Relaxed crystal structures

CuSF (P-1), relaxed in r2SCAN:
{"group": "P-1", "cell": {"a": 3.425, "b": 4.492, "c": 5.568, "alpha": 83.17, "beta": 84.72, "gamma": 89.56}, "sites": [["Cu", "1a", 0, 0, 0], ["Cu", "1h", 0.5, 0.5, 0.5], ["S", "2i", 0.0145, 0.1884, 0.3802], ["F", "2i", 0.4011, 0.2662, 0.8616]]}

HfSF (P213), relaxed in r2SCAN:
{"group": "P2_13", "cell": {"a": 5.817}, "sites": [["Hf", "4a", 0.0409, 0.0409, 0.0409], ["S", "4a", 0.3066, 0.3066, 0.3066], ["F", "4a", 0.6787, 0.6787, 0.6787]]}

SrCaF (P4/nmm), relaxed in r2SCAN:
{"group": "P4/nmm", "origin": 1, "cell": {"a": 4.063, "c": 12.095}, "sites": [["F", "2a", 0, 0, 0], ["Sr", "2c", 0, 0.5, 0.1172], ["Ca", "2c", 0, 0.5, 0.6162]]}

BaSrF (P4/nmm), relaxed in r2SCAN:
{"group": "P4/nmm", "origin": 1, "cell": {"a": 4.183, "c": 13.907}, "sites": [["F", "2a", 0, 0, 0], ["Sr", "2c", 0, 0.5, 0.0984], ["Ba", "2c", 0, 0.5, 0.6357]]}

BaTeF (P4/nmm), relaxed in r2SCAN:
{"group": "P4/nmm", "origin": 1, "cell": {"a": 4.764, "c": 7.896}, "sites": [["F", "2a", 0, 0, 0], ["Ba", "2c", 0, 0.5, 0.1702], ["Te", "2b", 0, 0, 0.5]]}

CuSeF (P-1), relaxed in r2SCAN:
{"group": "P-1", "cell": {"a": 3.566, "b": 4.709, "c": 5.857, "alpha": 80.63, "beta": 84.56, "gamma": 90.68}, "sites": [["Cu", "1a", 0, 0, 0], ["Cu", "1h", 0.5, 0.5, 0.5], ["Se", "2i", 0.0149, 0.2116, 0.3652], ["F", "2i", 0.3923, 0.2504, 0.8569]]}

SnSF (P213), relaxed in r2SCAN:
{"group": "P2_13", "cell": {"a": 6.128}, "sites": [["Sn", "4a", 0.0406, 0.0406, 0.0406], ["S", "4a", 0.2963, 0.2963, 0.2963], ["F", "4a", 0.6916, 0.6916, 0.6916]]}

BaSF (P4/nmm), relaxed in r2SCAN:
{"group": "P4/nmm", "origin": 1, "cell": {"a": 4.379, "c": 7.674}, "sites": [["F", "2a", 0, 0, 0], ["Ba", "2c", 0, 0.5, 0.1988], ["S", "2b", 0, 0, 0.5]]}

BaSeF (C2/m), relaxed in r2SCAN:
{"group": "C2/m", "cell": {"a": 6.241, "b": 6.444, "c": 15.211, "beta": 95.02}, "sites": [["Ba", "4i", 0.4094, 0, 0.1462], ["Ba", "4i", 0.9653, 0, 0.3405], ["Se", "4i", 0.8996, 0, 0.0627], ["Se", "4f", 0.25, 0.25, 0.5], ["F", "8j", 0.1924, 0.2555, 0.244]]}

BaSeF (C2/m), relaxed in r2SCANh:
{"group": "C2/m", "cell": {"a": 6.307, "b": 6.357, "c": 15.197, "beta": 95.02}, "sites": [["Ba", "4i", 0.4095, 0, 0.1463], ["Ba", "4i", 0.9658, 0, 0.3406], ["Se", "4i", 0.9009, 0, 0.0625], ["Se", "4f", 0.25, 0.25, 0.5], ["F", "8j", 0.1926, 0.2561, 0.2439]]}

SrSeF (C2/m), relaxed in r2SCAN+U:
{"group": "C2/m", "cell": {"a": 6.011, "b": 6.057, "c": 14.495, "beta": 94.88}, "sites": [["Sr", "4i", 0.4118, 0, 0.1537], ["Sr", "4i", 0.9664, 0, 0.3417], ["Se", "4i", 0.9043, 0, 0.0684], ["Se", "4f", 0.25, 0.25, 0.5], ["F", "8j", 0.1953, 0.2558, 0.2493]]}

BaSeF (C2/m), relaxed in r2SCAN:
{"group": "C2/m", "cell": {"a": 6.291, "b": 6.402, "c": 22.485, "beta": 91.12}, "sites": [["Ba", "4i", 0.2415, 0, 0.0648], ["Ba", "4i", 0.4987, 0, 0.2617], ["Ba", "4i", 0.9932, 0, 0.3926], ["Se", "4i", 0.7538, 0, 0.1211], ["Se", "4i", 0.9861, 0, 0.2054], ["Se", "4f", 0.25, 0.25, 0.5], ["F", "4g", 0, 0.2614, 0], ["F", "8j", 0.7411, 0.2556, 0.3275]]}

YSiF (P4/nmm), relaxed in r2SCAN:
{"group": "P4/nmm", "origin": 1, "cell": {"a": 3.783, "c": 7.486}, "sites": [["F", "2a", 0, 0, 0], ["Y", "2c", 0, 0.5, 0.2045], ["Si", "2b", 0, 0, 0.5]]}
